Relaxed point defects in CaAu4Zn2 (I4/mmm)

Each is one defect in a periodic cell, named by the atoms that it adds and removes. Nearby atoms may have rearranged, and its site needn't be the most stable one. Unless it was free, the lattice is the bulk crystal's, which may come from another functional.

One Zn vacancy (Au32Ca8Zn15), relaxed in r2SCAN:
55
Lattice="0 0 10.6132 6.9395 -6.9395 -5.3066 6.9395 6.9395 5.3066" pbc="T T T"
Zn 6.94 -3.47 -1.606
Ca 6.94 -6.918 -0.008
Au 4.868 -4.853 -0.001
Au 9.011 -4.853 -0.001
Au 2.074 -2.073 -0.003
Au 4.868 -2.087 -0.001
Au 9.011 -2.087 -0.001
Ca 6.94 -0.021 -0.008
Zn 6.94 -3.47 1.327
Zn 3.472 -0.002 1.327
Zn 10.407 -0.002 1.327
Au 1.387 1.382 2.65
Au 12.492 1.382 2.65
Au 5.556 -5.541 2.654
Au 8.323 -5.541 2.654
Ca 3.491 -3.47 2.661
Ca 10.388 -3.47 2.661
Au 5.556 -1.398 2.654
Au 8.323 -1.398 2.654
Au 5.543 1.396 2.657
Au 8.336 1.396 2.657
Zn 3.471 0.001 3.98
Zn 10.408 0.001 3.98
Zn 6.94 3.47 3.98
Zn 6.94 -3.47 4.259
Ca 6.94 -6.919 5.318
Au 4.852 -2.083 5.31
Au 9.027 -2.083 5.31
Ca 6.94 -0.02 5.318
Au 4.866 2.073 5.303
Au 9.013 2.073 5.303
Au 4.866 4.866 5.303
Zn 3.468 0.002 6.633
Zn 10.411 0.002 6.633
Zn 6.94 3.47 6.627
Ca 3.49 -3.47 7.949
Ca 10.389 -3.47 7.949
Au 1.397 -1.396 7.963
Au 5.553 -1.382 7.956
Au 8.326 -1.382 7.956
Au 5.537 1.411 7.956
Au 8.342 1.411 7.956
Au 5.537 5.529 7.956
Au 8.343 5.529 7.956
Zn 3.469 -0.001 9.287
Zn 10.41 -0.001 9.287
Zn 6.94 3.47 9.287
Au 2.088 2.083 10.617
Au 4.881 2.067 10.617
Au 8.998 2.067 10.617
Au 11.791 2.083 10.617
Au 4.881 4.873 10.617
Au 8.998 4.873 10.617
Zn 6.94 3.47 11.946
Au 5.543 5.544 13.27
